Relaxed point defects in SiB3 (Imma)

Each is one defect in a periodic cell, named by the atoms that it adds and removes. Nearby atoms may have rearranged, and its site needn't be the most stable one. Unless it was free, the lattice is the bulk crystal's, which may come from another functional.

Co in place of one Si atom (B96CoSi31, charge -1, atomic moments summing to 1.8 μB), relaxed in r2SCAN:
128
Lattice="8.3634 0 6.2053 -8.3634 0 6.2053 0 -12.5546 0" pbc="T T T"
Co 0.002 -10.476 0.013
Si -0.005 -8.216 0.028
B -0.002 -11.689 1.642
B 0 -7.19 1.707
B 0.001 -5.4 1.686
B -0.003 -0.897 1.673
B 1.464 -12.551 2.114
B -1.469 -12.55 2.116
B -1.466 -6.291 2.136
B 1.465 -6.292 2.138
Si -1.945 -3.14 2.701
Si 1.941 -3.141 2.701
B -0.924 -11.138 3.059
B 0.921 -11.136 3.057
B -0.926 -7.682 3.114
B 0.923 -7.681 3.116
B -0.931 -4.859 3.085
B 0.929 -4.857 3.087
Si -4.182 -4.335 3.115
Si 4.19 -4.335 3.116
Si -4.196 -1.945 3.115
Si 4.183 -1.945 3.115
B -0.935 -1.421 3.082
B 0.931 -1.419 3.08
Si -1.932 -9.416 3.474
Si 1.93 -9.416 3.473
B -1.465 -0.015 4.044
B 1.463 -0.016 4.042
B 1.459 -6.25 4.066
B -1.463 -6.249 4.064
B 0 -11.671 4.486
B -0.003 -7.14 4.523
B -0.002 -5.334 4.49
B -0.001 -0.921 4.474
B -4.181 -11.685 4.784
B 4.181 -11.685 4.785
B -4.177 -7.144 4.78
B 4.171 -7.144 4.779
B -4.181 -5.342 4.815
B 4.176 -5.342 4.814
B -4.175 -0.934 4.814
B 4.174 -0.934 4.814
B -5.641 -6.26 5.243
B -2.716 -6.252 5.235
B 2.713 -6.251 5.237
B 5.637 -6.262 5.24
B -2.714 -0.018 5.231
B 2.712 -0.017 5.229
B -5.639 -0.022 5.251
B 5.637 -0.024 5.253
Si -2.245 -9.419 5.784
Si 2.242 -9.418 5.786
Si -6.158 -9.416 5.889
Si 6.158 -9.419 5.891
B -5.105 -11.126 6.188
B -3.252 -11.141 6.183
B 3.25 -11.142 6.181
B 5.103 -11.125 6.191
Si 0.003 -10.607 6.215
Si -0.006 -8.222 6.221
B -5.099 -7.712 6.178
B -3.248 -7.688 6.176
B 3.245 -7.69 6.177
B 5.097 -7.712 6.175
B -5.106 -4.869 6.223
B -3.248 -4.864 6.218
B 3.247 -4.865 6.22
B 5.104 -4.868 6.221
Si 0.003 -4.328 6.19
Si -0.006 -1.923 6.186
B -5.097 -1.418 6.22
B -3.238 -1.409 6.217
B 3.234 -1.41 6.215
B 5.093 -1.417 6.222
Si -6.107 -3.141 6.605
Si -2.24 -3.139 6.596
Si 2.238 -3.139 6.594
Si 6.104 -3.142 6.604
B -5.634 -12.538 7.159
B -2.711 -12.531 7.168
B 2.707 -12.529 7.166
B 5.63 -12.54 7.161
B -5.636 -6.304 7.167
B -2.712 -6.301 7.164
B 2.712 -6.3 7.166
B 5.636 -6.306 7.165
B -4.176 -11.619 7.592
B 4.172 -11.619 7.592
B -4.172 -7.218 7.585
B 4.173 -7.219 7.585
B -4.173 -5.411 7.622
B 4.175 -5.412 7.622
B -4.17 -0.871 7.621
B 4.164 -0.871 7.621
B -0.002 -11.608 7.941
B 0 -7.224 7.93
B 0.001 -5.414 7.889
B -0.002 -0.858 7.897
B -1.461 -6.304 8.345
B 1.461 -6.305 8.348
B -1.463 -12.529 8.357
B 1.459 -12.53 8.355
Si -1.935 -3.142 8.896
Si 1.934 -3.143 8.9
Si -4.155 -10.605 9.293
Si 4.163 -10.605 9.293
Si -4.176 -8.225 9.288
Si 4.163 -8.225 9.288
B -0.927 -7.693 9.344
B 0.924 -7.692 9.346
B -0.93 -4.865 9.286
B 0.929 -4.864 9.288
B -0.934 -1.421 9.291
B 0.93 -1.42 9.289
B -0.922 -11.145 9.372
B 0.92 -11.144 9.369
Si -1.921 -9.417 9.78
Si 1.918 -9.419 9.775
B -1.465 -6.251 10.274
B 1.462 -6.252 10.276
B -1.463 -0.036 10.29
B 1.461 -0.037 10.289
B -0.002 -5.334 10.692
B -0.001 -0.961 10.697
B -0.001 -11.746 10.787
B -0.003 -7.127 10.75
Si 0.004 -4.34 12.393
Si -0.007 -1.967 12.391

Co in place of one Si atom (B96CoSi31, charge +1), loosely relaxed in r2SCAN:
128
Lattice="8.3634 0 6.2053 -8.3634 0 6.2053 0 -12.5546 0" pbc="T T T"
Si -0.002 -8.228 0.002
B 0.008 -11.6 1.703
B 0.011 -7.232 1.705
B 0.014 -5.418 1.676
B 0.01 -0.861 1.673
B -1.457 -12.525 2.131
B 1.475 -12.524 2.125
B -1.454 -6.307 2.132
B 1.477 -6.309 2.128
Si -1.91 -3.141 2.7
Si 1.941 -3.14 2.705
B 0.924 -11.151 3.112
B -0.929 -11.128 3.113
Si 4.094 -10.597 3.089
Si 4.094 -8.23 3.09
B -0.928 -7.706 3.113
B 0.928 -7.683 3.117
B -0.907 -4.879 3.082
B 0.943 -4.874 3.081
Si -4.176 -4.333 3.118
Si 4.189 -4.33 3.114
Si -4.175 -1.951 3.118
Si 4.177 -1.947 3.114
B -0.907 -1.397 3.08
B 0.942 -1.401 3.077
Si -1.944 -9.415 3.497
Co 1.91 -9.42 3.629
B -1.457 -6.267 4.066
B 1.479 -6.267 4.069
B -1.458 -0.01 4.066
B 1.48 -0.01 4.066
B 0.014 -11.657 4.518
B 0.012 -7.173 4.519
B 0.013 -5.353 4.491
B 0.014 -0.926 4.489
B -4.176 -11.684 4.78
B 4.17 -11.683 4.782
B -4.18 -7.149 4.781
B 4.169 -7.148 4.78
B -4.178 -5.345 4.811
B 4.18 -5.34 4.812
B -4.176 -0.935 4.81
B 4.18 -0.937 4.812
B -5.644 -6.256 5.233
B -2.716 -6.262 5.24
B 5.643 -6.262 5.229
B -5.642 -0.021 5.23
B -2.715 -0.018 5.241
B 5.643 -0.017 5.231
B 2.722 -6.249 5.252
B 2.722 -0.027 5.251
Si -6.112 -9.416 5.793
Si -2.263 -9.416 5.799
Si 6.106 -9.417 5.802
Si 2.258 -9.417 5.889
B 3.259 -11.154 6.19
B -5.109 -11.141 6.177
B -3.254 -11.141 6.191
B 5.109 -11.139 6.181
Si -8.353 -10.603 6.206
Si -0.019 -10.603 6.224
Si -0.032 -8.228 6.224
B -5.112 -7.693 6.181
B -3.256 -7.691 6.19
B 3.258 -7.678 6.188
B 5.108 -7.693 6.179
B -5.107 -4.865 6.215
B -3.25 -4.865 6.218
B 3.259 -4.86 6.223
B 5.117 -4.865 6.214
Si 0.013 -4.333 6.184
Si 0 -1.947 6.184
B -5.109 -1.414 6.213
B -3.251 -1.411 6.22
B 3.256 -1.418 6.222
B 5.115 -1.413 6.215
Si -6.112 -3.139 6.59
Si -2.248 -3.139 6.6
Si 2.251 -3.139 6.605
Si 6.126 -3.14 6.592
B -5.642 -12.532 7.152
B -2.722 -12.531 7.173
B 2.72 -12.542 7.172
B 5.648 -12.53 7.159
B -5.641 -6.299 7.155
B -2.721 -6.303 7.171
B 2.721 -6.291 7.172
B 5.651 -6.305 7.159
B -4.193 -11.615 7.594
B 4.186 -11.622 7.594
B -4.192 -7.217 7.595
B 4.188 -7.212 7.594
B -4.181 -5.41 7.621
B 4.191 -5.405 7.624
B -4.185 -0.868 7.622
B 4.188 -0.873 7.623
B 0.001 -11.627 7.916
B 0.002 -7.206 7.917
B 0.002 -5.405 7.884
B -0.002 -0.873 7.883
B -1.465 -12.534 8.341
B 1.463 -12.538 8.34
B -1.465 -6.297 8.34
B 1.465 -6.296 8.342
Si -1.933 -3.138 8.902
Si 1.933 -3.14 8.907
B -0.933 -11.14 9.316
B 0.927 -11.141 9.316
Si 4.183 -10.611 9.288
Si 4.172 -8.222 9.288
B -0.934 -7.694 9.315
B 0.927 -7.69 9.319
B -0.929 -4.865 9.287
B 0.927 -4.864 9.29
B -0.929 -1.415 9.288
B 0.926 -1.413 9.288
Si -1.947 -9.416 9.686
Si 1.933 -9.417 9.698
B -1.466 -6.258 10.264
B 1.462 -6.26 10.268
B -1.465 -0.018 10.265
B 1.463 -0.02 10.265
B -0.001 -11.684 10.72
B -0.005 -7.149 10.72
B -0.002 -5.345 10.693
B -0.001 -0.932 10.692
Si 0.013 -4.333 12.389
Si 0.005 -1.945 12.388

Co in place of one Si atom (B96CoSi31, charge -3, atomic moments summing to 1.8 μB), relaxed in r2SCAN:
128
Lattice="8.3634 0 6.2053 -8.3634 0 6.2053 0 -12.5546 0" pbc="T T T"
Co 0.016 -10.473 0.011
Si -0.006 -8.215 0.025
B -0.002 -11.686 1.644
B -0.002 -7.192 1.71
B 0.003 -5.401 1.688
B -0.006 -0.894 1.676
B -1.47 -12.544 2.122
B 1.466 -12.548 2.121
B -1.469 -6.293 2.142
B 1.466 -6.298 2.143
Si -1.947 -3.14 2.703
Si 1.944 -3.14 2.706
B -0.923 -11.131 3.065
B 0.93 -11.142 3.062
Si 4.154 -8.22 3.082
B -0.938 -7.676 3.117
B 0.919 -7.689 3.121
B -0.927 -4.851 3.081
B 0.936 -4.862 3.086
Si -4.159 -4.34 3.113
Si 4.157 -1.94 3.112
B -0.942 -1.416 3.081
B 0.926 -1.427 3.078
Si -1.937 -9.416 3.47
Si 1.932 -9.414 3.469
B -1.467 -0.014 4.041
B 1.465 -0.019 4.039
B 1.46 -6.252 4.062
B -1.466 -6.247 4.058
B 0.002 -11.674 4.487
B -0.006 -7.139 4.522
B -0.001 -5.332 4.49
B -0.004 -0.925 4.475
B -4.181 -11.687 4.785
B 4.184 -11.687 4.786
B -4.179 -7.142 4.78
B 4.171 -7.141 4.778
B -4.178 -5.338 4.816
B 4.178 -5.339 4.815
B -4.178 -0.937 4.814
B 4.173 -0.938 4.815
B -5.643 -6.256 5.247
B -2.714 -6.25 5.242
B 2.712 -6.25 5.241
B 5.639 -6.261 5.244
B -2.715 -0.019 5.235
B 2.711 -0.018 5.235
B -5.642 -0.022 5.255
B 5.64 -0.027 5.257
Si -2.243 -9.42 5.784
Si 2.241 -9.418 5.786
Si -6.157 -9.408 5.887
Si 6.164 -9.419 5.884
B -5.108 -11.122 6.186
B -3.248 -11.145 6.181
B 3.252 -11.135 6.178
B 5.113 -11.132 6.188
Si 0.03 -10.609 6.213
Si -0.033 -8.219 6.221
B -5.11 -7.706 6.174
B -3.247 -7.695 6.172
B 3.241 -7.686 6.175
B 5.1 -7.716 6.172
B -5.103 -4.86 6.227
B -3.241 -4.868 6.223
B 3.25 -4.858 6.223
B 5.11 -4.872 6.223
Si -8.328 -4.344 6.192
Si 0.022 -4.336 6.195
Si 8.326 -1.963 6.189
Si -0.024 -1.921 6.191
B -5.104 -1.414 6.223
B -3.244 -1.416 6.221
B 3.23 -1.406 6.219
B 5.092 -1.425 6.225
Si -6.112 -3.141 6.603
Si -2.239 -3.14 6.593
Si 2.235 -3.138 6.593
Si 6.11 -3.142 6.602
B -5.638 -12.534 7.155
B -2.712 -12.527 7.163
B 2.706 -12.525 7.161
B 5.634 -12.537 7.155
B -5.64 -6.306 7.161
B -2.71 -6.306 7.158
B 2.711 -6.304 7.161
B 5.639 -6.31 7.16
B -4.176 -11.618 7.591
B 4.176 -11.618 7.589
B -4.176 -7.22 7.583
B 4.172 -7.22 7.584
B -4.172 -5.413 7.621
B 4.177 -5.414 7.62
B -4.174 -0.868 7.62
B 4.164 -0.869 7.619
B -0.001 -11.608 7.942
B -0.001 -7.225 7.931
B 0.003 -5.416 7.89
B -0.006 -0.857 7.897
B -1.466 -12.523 8.361
B 1.461 -12.529 8.36
B -1.464 -6.307 8.352
B 1.464 -6.312 8.352
Si -1.938 -3.142 8.899
Si 1.936 -3.144 8.899
Si -4.13 -10.607 9.296
Si 4.192 -10.608 9.293
Si 4.142 -8.221 9.291
B -0.937 -7.688 9.346
B 0.924 -7.7 9.348
B -0.926 -4.858 9.282
B 0.935 -4.869 9.284
Si -4.152 -4.34 9.317
Si 4.146 -1.94 9.316
B -0.94 -1.417 9.287
B 0.926 -1.428 9.284
B 0.929 -11.151 9.37
B -0.92 -11.138 9.373
Si -1.923 -9.417 9.78
Si 1.922 -9.42 9.775
B 1.464 -6.253 10.271
B -1.467 -6.248 10.269
B -1.464 -0.036 10.286
B 1.462 -0.04 10.284
B -0.004 -7.125 10.749
B 0.001 -5.331 10.691
B -0.004 -0.964 10.696
B 0.001 -11.747 10.789

Co in place of one Si atom (B96CoSi31, charge -2, atomic moments summing to 1.3 μB), loosely relaxed in r2SCAN:
128
Lattice="8.3634 0 6.2053 -8.3634 0 6.2053 0 -12.5546 0" pbc="T T T"
Si -0.009 -8.215 0.028
B -0.005 -11.689 1.639
B -0.002 -7.191 1.708
B 0.001 -5.401 1.687
B -0.003 -0.897 1.673
B -1.47 -12.548 2.118
B 1.465 -12.548 2.116
B -1.468 -6.292 2.14
B 1.465 -6.296 2.141
Si -1.948 -3.139 2.708
Si 1.945 -3.141 2.708
B -0.925 -11.135 3.06
B 0.924 -11.138 3.057
B -0.931 -7.68 3.115
B 0.922 -7.684 3.118
B -0.93 -4.855 3.084
B 0.931 -4.859 3.086
Si -4.176 -4.338 3.114
Si 4.196 -4.337 3.114
Si 4.174 -1.943 3.113
B -0.938 -1.419 3.08
B 0.93 -1.422 3.078
Si -1.933 -9.416 3.473
Si 1.929 -9.416 3.472
B -1.466 -0.015 4.041
B 1.464 -0.017 4.039
B 1.459 -6.251 4.065
B -1.464 -6.248 4.062
B 0.001 -11.672 4.484
B -0.004 -7.139 4.523
B -0.002 -5.332 4.491
B -0.002 -0.923 4.473
B -4.181 -11.687 4.784
B 4.182 -11.686 4.785
B -4.177 -7.143 4.781
B 4.171 -7.143 4.779
B -4.18 -5.34 4.816
B 4.176 -5.34 4.815
B -4.175 -0.936 4.814
B 4.173 -0.937 4.814
B -5.642 -6.26 5.246
B -2.715 -6.251 5.24
B 2.712 -6.251 5.24
B 5.638 -6.261 5.242
B -2.714 -0.019 5.232
B 2.711 -0.018 5.231
B -5.639 -0.022 5.252
B 5.638 -0.025 5.254
Si -2.244 -9.42 5.783
Si 2.242 -9.418 5.785
Si -6.156 -9.415 5.887
Si 6.164 -9.421 5.892
B -5.105 -11.124 6.186
B -3.25 -11.143 6.182
B 3.249 -11.14 6.179
B 5.109 -11.128 6.189
Si 0.013 -10.608 6.214
Co -8.342 -10.472 6.217
Si -0.016 -8.222 6.221
B -5.102 -7.711 6.176
B -3.245 -7.69 6.175
B 3.243 -7.689 6.176
B 5.1 -7.714 6.174
B -5.105 -4.866 6.225
B -3.247 -4.864 6.221
B 3.247 -4.862 6.222
B 5.106 -4.869 6.223
Si 0.008 -4.33 6.193
Si -0.009 -1.92 6.188
B -5.099 -1.417 6.221
B -3.24 -1.413 6.219
B 3.233 -1.41 6.217
B 5.093 -1.421 6.223
Si -6.112 -3.14 6.599
Si -2.238 -3.14 6.589
Si 2.236 -3.138 6.596
Si 6.108 -3.142 6.597
B -5.635 -12.536 7.156
B -2.711 -12.529 7.166
B 2.705 -12.527 7.163
B 5.631 -12.539 7.158
B -5.638 -6.307 7.165
B -2.711 -6.303 7.161
B 2.711 -6.303 7.164
B 5.637 -6.308 7.163
B -4.176 -11.62 7.591
B 4.173 -11.619 7.59
B -4.173 -7.219 7.584
B 4.173 -7.22 7.584
B -4.174 -5.413 7.622
B 4.175 -5.413 7.621
B -4.171 -0.87 7.62
B 4.164 -0.871 7.619
B -0.002 -11.607 7.943
B 0 -7.223 7.931
B 0.002 -5.414 7.889
B -0.004 -0.857 7.898
B -1.462 -6.305 8.348
B 1.462 -6.308 8.35
B -1.464 -12.526 8.359
B 1.459 -12.529 8.358
Si -1.938 -3.141 8.903
Si 1.935 -3.143 8.897
Si -4.146 -10.606 9.294
Si 4.173 -10.607 9.293
Si -4.185 -8.224 9.288
Si 4.155 -8.224 9.29
B -0.931 -7.69 9.345
B 0.924 -7.694 9.347
B -0.929 -4.861 9.284
B 0.931 -4.865 9.286
Si 4.159 -1.943 9.318
B -0.936 -1.419 9.289
B 0.929 -1.422 9.287
B -0.923 -11.142 9.373
B 0.923 -11.145 9.372
Si -1.921 -9.416 9.778
Si 1.919 -9.419 9.778
B 1.462 -6.253 10.274
B -1.466 -6.249 10.271
B -1.464 -0.036 10.289
B 1.462 -0.037 10.287
B -0.001 -5.332 10.692
B -0.001 -0.963 10.697
B -0.001 -11.746 10.791
B -0.004 -7.125 10.75
Si 0.016 -4.342 12.396
Si -0.019 -1.966 12.392

Co in place of one Si atom (B96CoSi31, atomic moments summing to 1.1 μB), loosely relaxed in r2SCAN:
128
Lattice="8.3634 0 6.2053 -8.3634 0 6.2053 0 -12.5546 0" pbc="T T T"
Si -0.019 -8.248 0.02
B 0.011 -11.652 1.728
B 0 -7.214 1.715
B -0.001 -5.41 1.681
B 0.004 -0.871 1.662
B -1.465 -12.526 2.119
B 1.475 -12.53 2.122
B -1.467 -6.301 2.133
B 1.461 -6.301 2.138
Si -1.939 -3.137 2.695
Si 1.938 -3.14 2.695
B -0.929 -11.124 3.098
B 0.94 -11.125 3.099
B -0.93 -7.686 3.121
B 0.925 -7.684 3.124
B -0.934 -4.863 3.08
B 0.925 -4.861 3.082
Si -4.184 -4.338 3.119
Si 4.186 -4.338 3.118
Si -4.189 -1.949 3.115
Si 4.182 -1.949 3.115
B -0.93 -1.41 3.072
B 0.937 -1.41 3.072
Si -1.937 -9.407 3.496
Si 1.938 -9.406 3.497
B -1.468 -6.252 4.067
B 1.457 -6.249 4.069
B -1.462 -0.015 4.055
B 1.47 -0.017 4.056
B 0.004 -11.673 4.507
B -0.005 -7.139 4.525
B -0.006 -5.336 4.49
B 0.003 -0.918 4.471
B -4.175 -11.688 4.78
B 4.184 -11.686 4.781
B -4.187 -7.156 4.787
B 4.169 -7.145 4.784
B -4.188 -5.35 4.817
B 4.176 -5.344 4.816
B -4.174 -0.937 4.812
B 4.182 -0.936 4.812
B -5.649 -6.268 5.249
B -2.723 -6.26 5.238
B 2.711 -6.251 5.24
B 5.636 -6.264 5.244
B -5.635 -0.021 5.246
B -2.714 -0.023 5.234
B 2.721 -0.021 5.234
B 5.642 -0.02 5.249
Si -2.247 -9.419 5.799
Si 2.246 -9.416 5.801
Si -6.163 -9.444 5.866
Si 6.134 -9.419 5.863
B -5.098 -11.134 6.182
B -3.25 -11.143 6.183
B 3.253 -11.142 6.182
B 5.103 -11.13 6.185
Si 0.006 -10.599 6.214
Co 8.314 -10.535 6.225
Si -0.007 -8.214 6.223
B -5.112 -7.715 6.19
B -3.254 -7.694 6.185
B 3.242 -7.687 6.186
B 5.089 -7.707 6.182
B -5.112 -4.873 6.224
B -3.256 -4.869 6.22
B 3.248 -4.864 6.221
B 5.106 -4.868 6.221
Si 0.002 -4.329 6.191
Si -0.001 -1.932 6.182
B -5.099 -1.418 6.219
B -3.243 -1.415 6.219
B 3.25 -1.415 6.218
B 5.105 -1.415 6.22
Si -6.11 -3.141 6.6
Si -2.245 -3.144 6.601
Si 2.243 -3.138 6.599
Si 6.112 -3.142 6.597
B -5.632 -12.535 7.157
B -2.714 -12.533 7.165
B 2.718 -12.531 7.164
B 5.638 -12.533 7.159
B -5.643 -6.308 7.17
B -2.718 -6.303 7.168
B 2.711 -6.296 7.17
B 5.636 -6.307 7.165
B -4.176 -11.619 7.59
B 4.18 -11.618 7.591
B -4.179 -7.22 7.591
B 4.171 -7.214 7.591
B -4.181 -5.414 7.625
B 4.176 -5.409 7.624
B -4.173 -0.872 7.622
B 4.176 -0.871 7.623
B 0.001 -11.61 7.92
B -0.002 -7.218 7.928
B -0.002 -5.411 7.891
B 0.001 -0.856 7.89
B -1.462 -12.528 8.343
B 1.465 -12.53 8.341
B -1.465 -6.302 8.345
B 1.459 -6.301 8.349
Si -1.936 -3.14 8.904
Si 1.935 -3.142 8.906
B -0.927 -11.13 9.334
B 0.934 -11.131 9.329
Si -4.164 -10.607 9.291
Si 4.176 -10.608 9.292
Si -4.182 -8.22 9.293
Si 4.163 -8.222 9.29
B -0.931 -7.692 9.337
B 0.924 -7.691 9.339
B -0.932 -4.865 9.292
B 0.926 -4.864 9.294
B -0.93 -1.414 9.29
B 0.934 -1.415 9.288
Si -1.929 -9.413 9.749
Si 1.926 -9.415 9.744
B -1.468 -6.257 10.278
B 1.458 -6.258 10.279
B -1.462 -0.02 10.28
B 1.472 -0.023 10.275
B 0.007 -11.727 10.695
B -0.004 -7.141 10.741
B -0.004 -5.34 10.696
B 0.004 -0.946 10.697
Si 0.004 -4.341 12.393
Si -0.001 -1.962 12.389
